Relaxed structures from a DFT study of NH2 adsorbed on amorphous SiO2 with 2.1 OSiMe3 and 2.1 OH per nm²

They can include metastable forms and reference structures, such as a clean host or a free molecule. Learned potentials proposed many of the starting structures, and made any amorphous part.

A slab (C9H38NO60Si32, net moment 1 μB), relaxed in r2SCAN+rVV10 with the first 34 atoms held:
140
Lattice="12.0481 0 0 -0.1842 12.0409 0 0 0 31" pbc="T T F"
H 6.495 8.504 5
H 1.397 2.37 5.221
H 5.891 4.253 5.189
H 11.44 11.547 5.236
O 0.269 11.591 5.618
O 0.771 2.226 5.933
O 8.161 3.645 6.092
H 10.633 4.226 6.212
Si 6.606 3.958 6.436
Si 6.571 8.685 6.449
Si 0.771 0.764 6.654
O 7.192 10.182 6.744
H 2.94 4.14 6.884
Si 9.444 3.98 7.027
O 5.941 2.668 7.147
O 7.549 7.546 7.092
O 5.076 8.57 7.086
O 2.237 0.405 7.21
O 6.488 5.182 7.481
O 9.145 0.083 7.704
O 11.695 0.874 7.784
O 9.067 5.368 7.81
O 3.884 10.753 7.875
O 9.703 2.679 7.951
Si 7.654 6.183 7.968
Si 7.948 10.878 8
Si 3.326 0.06 8.346
Si 10.2 1.178 8.301
Si 4.285 9.267 8.312
O 8.806 9.659 8.647
O 2.967 8.441 8.835
O 6.863 11.426 9.101
O 5.329 9.28 9.562
O 2.308 11.819 9.685
Si 3.013 4.295 8.331
O 3.015 5.891 8.458
O 4.472 1.164 8.662
Si 5.366 2.515 8.667
O 4.381 3.744 8.99
O 1.802 3.603 9.161
O 7.331 6.411 9.542
Si 2.848 7.02 9.569
O 6.537 2.633 9.799
O 10.332 1.08 9.906
Si 9.207 9.466 10.208
O 1.403 6.79 10.271
O 10.705 9.977 10.452
O 11.734 3.245 10.564
O 4.125 7.027 10.584
Si 1.298 3.31 10.676
O 9.008 7.954 10.717
Si 7.106 11.464 10.713
O 9.054 3.157 10.788
Si 10.459 2.33 10.94
Si 4.958 8.403 10.904
Si 7.607 2.44 11.004
Si 7.662 7.081 10.974
Si 2.004 0.292 11.133
O 7.906 0.858 11.084
O 8.201 10.361 11.085
O 1.976 1.926 11.222
O 0.317 11.821 11.332
O 6.397 7.987 11.48
O 1.679 4.579 11.651
Si 1.152 6.124 11.732
O 5.864 11.23 11.726
O 3.948 9.247 11.842
Si 11.421 10.595 11.76
O 7.935 6.063 12.198
O 11.687 6.186 12.311
O 0.279 9.366 12.305
O 2.739 11.622 12.27
O 10.736 1.798 12.432
O 7.132 2.825 12.511
O 1.951 7.166 12.719
O 10.339 11.215 12.803
Si 3.366 10.283 12.942
Si 1.156 8.479 13.331
Si 5.967 11.261 13.381
Si 10.276 0.649 13.479
O 6.178 0.763 13.839
O 8.748 1.043 13.844
Si 7.355 1.858 13.82
Si 8.213 6.53 13.752
H 3.914 6.967 13.802
O 9.734 7.073 13.843
Si 11.247 6.566 13.856
O 2.296 9.482 13.882
O 4.56 10.683 13.933
H 7.323 9.511 13.964
O 7.229 10.489 13.977
H 6.326 7.641 14.236
O 7.306 7.806 14.176
N 4.618 7.421 14.393
O 0.12 7.828 14.385
H 4.4 3.921 14.646
H 7.818 4.412 14.635
O 11.16 0.703 14.816
O 7.981 5.349 14.808
O 11.508 5.302 14.793
O 7.218 2.792 15.126
H 1.885 3.497 15.242
H 4.099 7.801 15.189
H 10.464 9.637 15.243
H 5.338 5.251 15.351
H 0.442 2.517 15.496
C 4.836 4.305 15.573
H 9.02 10.507 15.753
H 1.224 10.856 15.753
C 1.068 3.293 15.94
H 4.602 1.111 15.962
C 10.058 10.29 16.019
H 2.041 6.362 16.185
Si 11.051 11.848 16.221
Si 6.056 3.097 16.3
H 4.019 4.502 16.272
Si 0.093 4.841 16.254
C 0.798 11.48 16.541
H 1.572 0.357 16.593
C 5.216 1.506 16.772
H 1.507 2.899 16.86
C 1.227 6.18 16.892
H 5.942 0.736 17.045
H 9.998 3.866 16.97
H 0.704 7.126 17.045
H 10.052 9.723 16.955
H 9.502 1.175 17.321
C 10.697 4.588 17.395
H 7.485 4.745 17.433
H 10.155 5.528 17.528
H 0.922 10.947 17.487
C 10.515 0.855 17.581
H 4.57 1.673 17.639
C 6.955 3.842 17.74
H 11.112 1.751 17.757
H 1.674 5.88 17.843
H 7.685 3.147 18.162
H 10.998 4.231 18.383
H 10.46 0.298 18.519
H 6.254 4.111 18.534

A slab (C9H38NO60Si32, net moment 1 μB), relaxed in r2SCAN+rVV10 with the first 34 atoms held:
140
Lattice="12.0481 0 0 -0.1842 12.0409 0 0 0 31" pbc="T T F"
H 6.495 8.504 5
H 1.397 2.37 5.221
H 5.891 4.253 5.189
H 11.44 11.547 5.236
O 0.269 11.591 5.618
O 0.771 2.226 5.933
O 8.161 3.645 6.092
H 10.633 4.226 6.212
Si 6.606 3.958 6.436
Si 6.571 8.685 6.449
Si 0.771 0.764 6.654
O 7.192 10.182 6.744
H 2.94 4.14 6.884
Si 9.444 3.98 7.027
O 5.941 2.668 7.147
O 7.549 7.546 7.092
O 5.076 8.57 7.086
O 2.237 0.405 7.21
O 6.488 5.182 7.481
O 9.145 0.083 7.704
O 11.695 0.874 7.784
O 9.067 5.368 7.81
O 3.884 10.753 7.875
O 9.703 2.679 7.951
Si 7.654 6.183 7.968
Si 7.948 10.878 8
Si 3.326 0.06 8.346
Si 10.2 1.178 8.301
Si 4.285 9.267 8.312
O 8.806 9.659 8.647
O 2.967 8.441 8.835
O 6.863 11.426 9.101
O 5.329 9.28 9.562
O 2.308 11.819 9.685
Si 3.016 4.295 8.331
O 3.017 5.891 8.46
O 4.47 1.163 8.66
Si 5.365 2.512 8.663
O 4.384 3.743 8.991
O 1.805 3.6 9.158
O 7.321 6.421 9.536
Si 2.847 7.019 9.57
O 6.542 2.616 9.784
O 10.34 1.089 9.907
Si 9.21 9.468 10.209
O 1.401 6.786 10.271
O 10.696 10.001 10.477
O 11.738 3.258 10.564
O 4.127 7.026 10.584
Si 1.304 3.314 10.675
O 9.015 7.953 10.706
Si 7.108 11.46 10.713
O 9.048 3.16 10.779
Si 10.46 2.346 10.937
Si 4.963 8.4 10.905
Si 7.608 2.43 10.991
Si 7.667 7.085 10.965
Si 2.006 0.293 11.135
O 7.918 0.849 11.088
O 8.193 10.349 11.087
O 1.978 1.927 11.221
O 0.323 11.821 11.359
O 6.402 7.986 11.487
O 1.7 4.581 11.646
Si 1.163 6.123 11.738
O 5.868 11.221 11.727
O 3.952 9.244 11.843
Si 11.395 10.622 11.795
O 7.954 6.047 12.164
O 11.711 6.155 12.347
O 2.756 11.628 12.266
O 10.726 1.833 12.436
O 0.224 9.38 12.364
O 7.096 2.812 12.483
O 1.954 7.194 12.702
O 10.313 11.272 12.823
Si 3.37 10.284 12.939
Si 1.147 8.486 13.344
Si 5.979 11.23 13.381
Si 10.268 0.71 13.507
H 4.181 3.087 13.623
H 5.058 4.617 13.63
Si 8.284 6.45 13.724
O 6.205 0.727 13.847
Si 7.321 1.884 13.817
H 3.851 6.999 13.75
O 9.758 7.12 13.808
O 8.749 1.137 13.906
Si 11.255 6.559 13.882
O 2.292 9.494 13.875
O 4.566 10.666 13.935
H 7.299 9.454 13.969
O 7.23 10.429 13.97
H 6.309 7.464 14.239
O 7.289 7.624 14.242
C 4.496 3.92 14.258
N 4.589 7.364 14.361
O 0.156 7.8 14.416
H 3.591 4.43 14.6
H 7.792 4.37 14.686
O 8.36 5.153 14.654
O 11.167 0.763 14.834
O 11.469 5.305 14.842
O 7.022 2.856 15.079
H 4.098 7.809 15.141
H 10.601 9.651 15.189
H 0.522 2.66 15.743
Si 5.528 3.342 15.701
H 9.128 10.468 15.703
H 1.321 11.019 15.682
H 4.504 1.098 15.894
H 1.852 3.8 15.961
C 10.172 10.28 15.97
Si 11.104 11.871 16.212
C 0.896 3.469 16.375
Si 11.731 4.877 16.424
H 6.315 5.603 16.361
C 0.869 11.576 16.505
H 1.596 0.477 16.609
C 4.739 1.911 16.583
H 9.64 3.576 16.64
C 5.892 4.736 16.873
H 1.364 6.645 16.884
H 10.176 9.702 16.899
H 3.808 2.23 17.059
C 10.111 4.391 17.192
H 9.417 5.234 17.18
C 0.414 6.335 17.328
H 11.794 7.199 17.302
H 9.489 1.028 17.41
H 5.394 1.517 17.363
H 1.088 3.065 17.372
H 4.974 5.052 17.377
H 1.026 10.997 17.419
C 10.533 0.781 17.622
H 6.604 4.425 17.641
H 11.063 1.714 17.816
H 10.249 4.071 18.228
H 0.598 6.085 18.376
H 10.554 0.185 18.538

A slab (C9H38NO60Si32, net moment 1 μB), relaxed in r2SCAN+rVV10 with the first 34 atoms held:
140
Lattice="12.0481 0 0 -0.1842 12.0409 0 0 0 31" pbc="T T F"
H 6.495 8.504 5
H 1.397 2.37 5.221
H 5.891 4.253 5.189
H 11.44 11.547 5.236
O 0.269 11.591 5.618
O 0.771 2.226 5.933
O 8.161 3.645 6.092
H 10.633 4.226 6.212
Si 6.606 3.958 6.436
Si 6.571 8.685 6.449
Si 0.771 0.764 6.654
O 7.192 10.182 6.744
H 2.94 4.14 6.884
Si 9.444 3.98 7.027
O 5.941 2.668 7.147
O 7.549 7.546 7.092
O 5.076 8.57 7.086
O 2.237 0.405 7.21
O 6.488 5.182 7.481
O 9.145 0.083 7.704
O 11.695 0.874 7.784
O 9.067 5.368 7.81
O 3.884 10.753 7.875
O 9.703 2.679 7.951
Si 7.654 6.183 7.968
Si 7.948 10.878 8
Si 3.326 0.06 8.346
Si 10.2 1.178 8.301
Si 4.285 9.267 8.312
O 8.806 9.659 8.647
O 2.967 8.441 8.835
O 6.863 11.426 9.101
O 5.329 9.28 9.562
O 2.308 11.819 9.685
Si 3.012 4.296 8.33
O 3.033 5.893 8.445
O 4.477 1.159 8.66
Si 5.364 2.513 8.665
O 4.377 3.737 8.994
O 1.793 3.613 9.156
O 7.324 6.428 9.534
Si 2.857 7.015 9.563
O 6.544 2.62 9.79
O 10.341 1.092 9.91
Si 9.2 9.473 10.212
O 1.412 6.775 10.256
O 10.682 10.018 10.477
O 11.744 3.244 10.593
O 4.142 7.021 10.569
Si 1.312 3.315 10.68
O 9.005 7.964 10.721
Si 7.099 11.483 10.699
O 9.054 3.16 10.804
Si 4.964 8.393 10.907
Si 10.463 2.337 10.956
Si 7.609 2.437 11
Si 7.662 7.08 10.969
Si 2.013 0.292 11.139
O 7.933 0.856 11.077
O 8.175 10.358 11.103
O 1.997 1.924 11.195
O 0.322 11.831 11.376
O 6.41 7.995 11.496
O 1.712 4.582 11.642
Si 1.175 6.126 11.731
O 5.839 11.282 11.69
O 3.962 9.246 11.841
Si 11.405 10.616 11.793
O 7.946 6.031 12.153
O 11.71 6.159 12.31
O 0.228 9.373 12.348
O 2.76 11.619 12.265
O 10.716 1.811 12.46
O 7.087 2.793 12.495
O 1.953 7.199 12.688
O 10.298 11.244 12.826
Si 3.362 10.266 12.943
Si 1.151 8.474 13.338
H 7.968 10.318 13.306
Si 5.936 11.251 13.335
Si 10.255 0.685 13.522
Si 8.284 6.379 13.725
Si 7.311 1.867 13.83
H 4.645 4.053 13.775
Si 11.24 6.558 13.84
O 9.734 7.118 13.756
O 7.15 10.284 13.821
O 6.179 0.721 13.868
O 8.71 1.052 13.87
O 2.276 9.498 13.874
O 4.568 10.659 13.931
H 2.536 3.016 14.035
H 7.071 8.261 14.143
C 1.629 2.506 14.318
H 0.684 3.027 14.28
O 7.165 7.332 14.395
O 0.129 7.804 14.393
H 5.405 5.448 14.55
H 1.654 1.457 14.571
O 8.476 5.054 14.599
H 7.874 4.3 14.677
C 4.831 4.537 14.737
O 11.466 5.295 14.793
O 11.086 0.696 14.892
O 7.086 2.821 15.107
H 3.864 4.841 15.148
H 10.408 9.55 15.06
H 4.272 1.418 15.586
H 8.976 10.415 15.635
H 1.236 10.895 15.598
Si 5.718 3.406 15.918
C 10.016 10.168 15.869
Si 11.011 11.706 16.207
C 4.667 1.967 16.442
H 10.757 2.89 16.358
H 1.645 4.32 16.548
Si 11.421 5.243 16.465
C 0.765 11.345 16.473
H 1.496 0.22 16.715
H 9.373 3.924 16.689
H 1.681 6.077 16.709
H 9.993 9.554 16.774
C 10.425 3.761 16.925
H 3.818 2.327 17.03
C 1.146 5.174 17.013
H 7.012 5.171 17.049
H 9.692 6.773 17.041
H 5.231 1.265 17.061
N 10.69 6.644 17.126
H 11.161 7.533 17.051
H 0.899 10.653 17.309
C 6.381 4.342 17.377
H 9.496 0.901 17.534
C 10.482 0.472 17.724
H 10.51 3.537 17.99
H 6.973 3.699 18.032
H 5.562 4.76 17.966
H 11.121 1.261 18.118
H 1.232 5.077 18.097
H 10.188 11.753 18.503

A slab (C9H38NO60Si32, net moment 1 μB), relaxed in r2SCAN+rVV10 with the first 34 atoms held:
140
Lattice="12.0481 0 0 -0.1842 12.0409 0 0 0 31" pbc="T T F"
H 6.495 8.504 5
H 1.397 2.37 5.221
H 5.891 4.253 5.189
H 11.44 11.547 5.236
O 0.269 11.591 5.618
O 0.771 2.226 5.933
O 8.161 3.645 6.092
H 10.633 4.226 6.212
Si 6.606 3.958 6.436
Si 6.571 8.685 6.449
Si 0.771 0.764 6.654
O 7.192 10.182 6.744
H 2.94 4.14 6.884
Si 9.444 3.98 7.027
O 5.941 2.668 7.147
O 7.549 7.546 7.092
O 5.076 8.57 7.086
O 2.237 0.405 7.21
O 6.488 5.182 7.481
O 9.145 0.083 7.704
O 11.695 0.874 7.784
O 9.067 5.368 7.81
O 3.884 10.753 7.875
O 9.703 2.679 7.951
Si 7.654 6.183 7.968
Si 7.948 10.878 8
Si 3.326 0.06 8.346
Si 10.2 1.178 8.301
Si 4.285 9.267 8.312
O 8.806 9.659 8.647
O 2.967 8.441 8.835
O 6.863 11.426 9.101
O 5.329 9.28 9.562
O 2.308 11.819 9.685
Si 3.016 4.298 8.331
O 3.022 5.894 8.453
O 4.472 1.162 8.66
Si 5.364 2.513 8.665
O 4.385 3.744 8.99
O 1.806 3.606 9.163
O 7.319 6.435 9.53
Si 2.852 7.017 9.57
O 6.537 2.61 9.797
O 10.338 1.093 9.907
Si 9.205 9.472 10.211
O 1.41 6.779 10.273
O 10.684 10.02 10.478
O 11.739 3.256 10.563
O 4.14 7.022 10.572
Si 1.306 3.321 10.681
O 9.01 7.963 10.719
Si 7.104 11.476 10.7
O 9.043 3.165 10.784
Si 10.458 2.352 10.935
Si 4.966 8.393 10.908
Si 7.608 2.429 11.002
Si 7.666 7.079 10.965
Si 2.011 0.297 11.138
O 7.938 0.849 11.08
O 8.18 10.353 11.102
O 1.983 1.931 11.22
O 0.32 11.839 11.369
O 6.411 7.988 11.501
O 1.692 4.583 11.655
Si 1.164 6.131 11.748
O 5.85 11.263 11.698
O 3.961 9.245 11.843
Si 11.408 10.623 11.791
O 7.96 6.013 12.128
O 11.7 6.167 12.332
O 0.245 9.388 12.337
O 2.764 11.626 12.263
O 10.716 1.833 12.434
O 7.101 2.774 12.504
O 1.943 7.204 12.706
O 10.306 11.257 12.828
Si 3.361 10.272 12.94
Si 1.146 8.486 13.347
Si 5.953 11.223 13.343
H 7.986 10.289 13.36
Si 10.287 0.71 13.508
H 4.249 3.266 13.657
H 5.226 4.736 13.702
Si 8.294 6.285 13.713
Si 7.332 1.853 13.84
O 9.714 7.077 13.795
O 7.149 10.236 13.838
O 6.217 0.69 13.877
O 8.748 1.063 13.902
Si 11.241 6.57 13.868
O 2.277 9.511 13.88
O 4.573 10.647 13.932
H 7.073 8.128 14.184
C 4.617 4.061 14.312
O 7.128 7.186 14.399
O 0.097 7.846 14.39
O 8.535 4.921 14.498
H 7.894 4.231 14.734
H 3.759 4.637 14.666
O 11.192 0.766 14.824
O 11.503 5.334 14.835
O 7.06 2.799 15.119
H 4.898 7.089 15.079
H 10.55 9.692 15.22
N 3.972 7.264 15.492
H 3.912 8.289 15.505
H 0.537 2.684 15.716
Si 5.592 3.385 15.746
H 1.31 10.99 15.709
H 9.099 10.53 15.791
H 4.429 1.204 15.87
H 1.9 3.798 15.858
C 10.151 10.328 16.013
Si 11.118 11.906 16.229
C 0.959 3.488 16.321
Si 11.84 4.934 16.411
H 6.599 5.534 16.46
C 0.874 11.578 16.52
H 1.619 0.471 16.596
C 4.715 1.979 16.584
H 9.722 3.693 16.724
H 1.549 6.641 16.762
C 6.071 4.712 16.949
H 10.178 9.746 16.939
H 3.805 2.34 17.07
C 10.233 4.506 17.244
H 9.562 5.368 17.238
H -0.033 7.262 17.248
H 1.19 3.091 17.313
C 0.609 6.378 17.253
H 9.523 1.13 17.388
H 5.344 1.52 17.351
H 5.175 5.13 17.415
H 1.024 11.02 17.448
C 10.559 0.861 17.611
H 6.715 4.317 17.738
H 11.111 1.784 17.788
H 10.389 4.206 18.283
H 0.83 6.133 18.296
H 10.56 0.284 18.539

A slab (C9H36O60Si32), relaxed in r2SCAN+rVV10 with the first 34 atoms held:
137
Lattice="12.0481 0 0 -0.1842 12.0409 0 0 0 31" pbc="T T F"
H 6.495 8.504 5
H 1.397 2.37 5.221
H 5.891 4.253 5.189
H 11.44 11.547 5.236
O 0.269 11.591 5.618
O 0.771 2.226 5.933
O 8.161 3.645 6.092
H 10.633 4.226 6.212
Si 6.606 3.958 6.436
Si 6.571 8.685 6.449
Si 0.771 0.764 6.654
O 7.192 10.182 6.744
H 2.94 4.14 6.884
Si 9.444 3.98 7.027
O 5.941 2.668 7.147
O 7.549 7.546 7.092
O 5.076 8.57 7.086
O 2.237 0.405 7.21
O 6.488 5.182 7.481
O 9.145 0.083 7.704
O 11.695 0.874 7.784
O 9.067 5.368 7.81
O 3.884 10.753 7.875
O 9.703 2.679 7.951
Si 7.654 6.183 7.968
Si 7.948 10.878 8
Si 3.326 0.06 8.346
Si 10.2 1.178 8.301
Si 4.285 9.267 8.312
O 8.806 9.659 8.647
O 2.967 8.441 8.835
O 6.863 11.426 9.101
O 5.329 9.28 9.562
O 2.308 11.819 9.685
Si 3.012 4.294 8.331
O 3.007 5.891 8.457
O 4.473 1.165 8.663
Si 5.367 2.517 8.669
O 4.383 3.747 8.988
O 1.805 3.595 9.16
O 7.33 6.417 9.541
Si 2.845 7.019 9.57
O 6.536 2.642 9.808
O 10.331 1.074 9.905
Si 9.205 9.469 10.208
O 1.404 6.789 10.277
O 10.708 9.969 10.44
O 11.738 3.238 10.564
O 4.128 7.026 10.576
Si 1.303 3.306 10.677
O 9.001 7.96 10.729
Si 7.104 11.47 10.712
O 9.063 3.157 10.789
Si 10.465 2.323 10.94
Si 4.949 8.403 10.905
Si 7.614 2.446 11.008
Si 7.654 7.089 10.971
Si 2.005 0.29 11.134
O 7.905 0.863 11.08
O 8.199 10.365 11.086
O 1.978 1.922 11.225
O 0.317 11.817 11.322
O 6.391 7.99 11.487
O 1.681 4.574 11.649
Si 1.155 6.119 11.739
Si 11.436 10.578 11.745
O 5.857 11.247 11.72
O 3.951 9.244 11.856
O 7.922 6.063 12.192
O 11.68 6.165 12.307
O 0.298 9.351 12.278
O 2.736 11.616 12.27
O 10.743 1.781 12.428
O 7.163 2.829 12.526
O 1.939 7.157 12.733
O 10.351 11.185 12.793
Si 3.352 10.276 12.953
Si 1.151 8.469 13.334
Si 5.949 11.286 13.373
Si 10.29 0.619 13.465
O 6.174 0.786 13.843
O 8.755 0.99 13.816
Si 7.388 1.845 13.82
Si 8.174 6.472 13.757
Si 11.266 6.52 13.862
O 9.715 6.907 13.913
O 2.278 9.485 13.889
H 7.336 9.552 13.908
O 4.553 10.694 13.933
O 7.215 10.519 13.971
O 7.346 7.825 14.181
O 0.072 7.837 14.364
H 6.449 7.659 14.483
H 7.699 4.396 14.711
O 11.166 0.667 14.806
O 11.616 5.272 14.791
O 7.691 5.363 14.798
H 4.28 3.145 15.022
O 7.32 2.752 15.153
H 1.848 3.323 15.315
H 10.405 9.633 15.31
H 4.977 4.699 15.495
H 0.328 2.492 15.627
H 8.937 10.521 15.718
C 4.732 3.696 15.85
C 1.027 3.225 16.03
C 9.959 10.309 16.042
H 1.117 10.804 15.965
H 2.239 6.245 16.075
Si 10.952 11.867 16.247
H 5.243 0.56 16.33
Si 0.196 4.863 16.272
Si 6.256 2.825 16.459
H 3.98 3.789 16.637
H 1.461 0.343 16.734
C 0.665 11.48 16.696
C 1.432 6.151 16.807
H 0.975 7.135 16.928
C 5.877 1.098 17.036
H 1.442 2.835 16.963
H 9.902 9.772 16.994
H 9.359 1.29 17.114
H 10.041 4.101 17.059
H 6.789 0.514 17.182
H 7.445 4.764 17.42
C 10.807 4.775 17.448
C 10.325 0.946 17.498
H 10.348 5.759 17.571
H 10.931 1.829 17.706
H 0.72 10.994 17.673
C 7.117 3.791 17.788
H 1.884 5.869 17.762
H 5.355 1.134 17.997
H 7.992 3.259 18.171
H 10.144 0.428 18.443
H 11.101 4.416 18.438
H 6.439 3.956 18.629

A slab (C9H36O60Si32), relaxed in r2SCAN+rVV10 with the first 34 atoms held:
137
Lattice="12.0481 0 0 -0.1842 12.0409 0 0 0 31" pbc="T T F"
H 6.495 8.504 5
H 1.397 2.37 5.221
H 5.891 4.253 5.189
H 11.44 11.547 5.236
O 0.269 11.591 5.618
O 0.771 2.226 5.933
O 8.161 3.645 6.092
H 10.633 4.226 6.212
Si 6.606 3.958 6.436
Si 6.571 8.685 6.449
Si 0.771 0.764 6.654
O 7.192 10.182 6.744
H 2.94 4.14 6.884
Si 9.444 3.98 7.027
O 5.941 2.668 7.147
O 7.549 7.546 7.092
O 5.076 8.57 7.086
O 2.237 0.405 7.21
O 6.488 5.182 7.481
O 9.145 0.083 7.704
O 11.695 0.874 7.784
O 9.067 5.368 7.81
O 3.884 10.753 7.875
O 9.703 2.679 7.951
Si 7.654 6.183 7.968
Si 7.948 10.878 8
Si 3.326 0.06 8.346
Si 10.2 1.178 8.301
Si 4.285 9.267 8.312
O 8.806 9.659 8.647
O 2.967 8.441 8.835
O 6.863 11.426 9.101
O 5.329 9.28 9.562
O 2.308 11.819 9.685
Si 3.015 4.297 8.332
O 3.025 5.894 8.453
O 4.473 1.161 8.66
Si 5.365 2.513 8.666
O 4.384 3.742 8.991
O 1.805 3.608 9.164
O 7.32 6.438 9.529
Si 2.857 7.018 9.57
O 6.537 2.613 9.799
O 10.337 1.093 9.907
Si 9.203 9.472 10.21
O 1.416 6.781 10.274
O 10.684 10.02 10.466
O 11.738 3.254 10.568
O 4.144 7.024 10.572
Si 1.305 3.319 10.682
O 9.011 7.963 10.722
Si 7.102 11.477 10.701
O 9.043 3.163 10.794
Si 10.457 2.349 10.938
Si 4.969 8.395 10.911
Si 7.606 2.43 11.006
Si 7.669 7.077 10.967
Si 2.011 0.296 11.138
O 7.938 0.85 11.078
O 8.178 10.353 11.103
O 1.983 1.93 11.22
O 0.318 11.839 11.361
O 6.413 7.985 11.505
O 1.691 4.581 11.657
Si 1.166 6.129 11.745
O 5.848 11.269 11.7
O 3.964 9.245 11.847
Si 11.412 10.618 11.778
O 7.968 6.004 12.121
O 11.698 6.174 12.317
O 0.254 9.38 12.311
O 2.758 11.621 12.263
O 10.721 1.822 12.435
O 7.095 2.77 12.509
O 1.942 7.194 12.716
O 10.311 11.241 12.819
Si 3.36 10.27 12.945
Si 1.145 8.489 13.335
H 7.96 10.249 13.33
Si 5.947 11.225 13.346
Si 10.285 0.691 13.499
Si 8.312 6.236 13.71
Si 7.336 1.842 13.84
H 4.278 3.477 13.832
O 9.716 7.059 13.798
O 7.139 10.238 13.839
O 6.21 0.693 13.885
O 8.745 1.042 13.886
Si 11.247 6.571 13.855
O 2.271 9.508 13.878
O 4.564 10.659 13.934
H 5.275 4.93 13.991
H 6.985 7.992 14.224
O 8.611 4.851 14.445
O 7.134 7.066 14.449
O 0.09 7.856 14.379
C 4.683 4.199 14.547
H 7.963 4.184 14.723
O 11.182 0.741 14.823
O 11.549 5.335 14.813
H 3.841 4.739 14.987
O 7.103 2.781 15.132
H 10.489 9.679 15.226
H 0.452 2.614 15.669
H 1.887 3.635 15.714
H 9.037 10.53 15.77
H 1.247 10.917 15.779
H 4.46 1.236 15.912
Si 5.7 3.378 15.871
C 10.083 10.321 16.011
C 0.956 3.399 16.235
Si 11.064 11.888 16.234
Si 11.929 4.909 16.368
H 1.572 0.417 16.629
H 6.787 5.457 16.645
H 1.738 6.533 16.619
C 0.809 11.534 16.567
C 4.8 1.957 16.658
H 9.766 3.795 16.784
H 10.09 9.742 16.939
C 6.302 4.604 17.126
H 3.921 2.321 17.197
H 1.216 3 17.22
C 0.822 6.304 17.171
H 0.229 7.22 17.213
H 9.465 1.157 17.33
C 10.34 4.582 17.276
H 9.717 5.481 17.286
H 5.435 1.43 17.373
H 0.931 10.997 17.511
C 10.488 0.871 17.588
H 5.465 4.988 17.715
H 11.053 1.785 17.771
H 7.017 4.148 17.815
H 1.105 6.039 18.193
H 10.519 4.284 18.312
H 10.45 0.306 18.523
